Relaxed surfaces of ZnMgC2N4 (I212121)

Miller indices refer to the conventional cell with roughly a = 8.9 Å, b = 8.9 Å, c = 5.5 Å. A slab's termination, or an adsorbate's site, needn't be the most stable one. Unless it was free, the lattice is the bulk crystal's, which may come from another functional.

A (110) slab (8 C, 4 Mg, 16 N and 4 Zn atoms), relaxed in r2SCAN:
32
Lattice="5.4913 0 0 2.7457 6.258 0 0 0 25.3689" pbc="T T F"
N 4.469 3.176 7.267
C 5.549 2.753 7.526
N 1.209 2.326 7.793
Zn 1.308 0.486 8.24
Mg 2.778 3.506 8.192
N 2.503 5.578 8.156
C 6.867 5.896 8.511
N 5.749 6.133 8.94
N 2.974 3.217 10.298
C 4.078 3.488 10.742
Mg 5.481 5.859 10.979
N 1.066 0.774 11.109
N 5.185 3.825 11.153
Zn 1.364 2.766 11.334
C 5.473 0.428 11.567
N 4.393 0.105 12.029
N 1.648 2.984 13.34
C 2.727 2.661 13.802
Zn 4.109 0.323 14.035
N 5.185 5.522 14.216
N 3.811 2.315 14.26
Mg 5.481 3.488 14.39
C 4.078 5.859 14.627
N 2.974 6.13 15.071
N 5.749 3.214 16.429
C 6.867 3.451 16.857
Zn 4.053 2.603 17.129
N 2.503 3.769 17.213
Mg 2.778 5.841 17.177
N 3.955 0.763 17.576
C 2.803 0.336 17.842
N 4.469 6.171 18.102
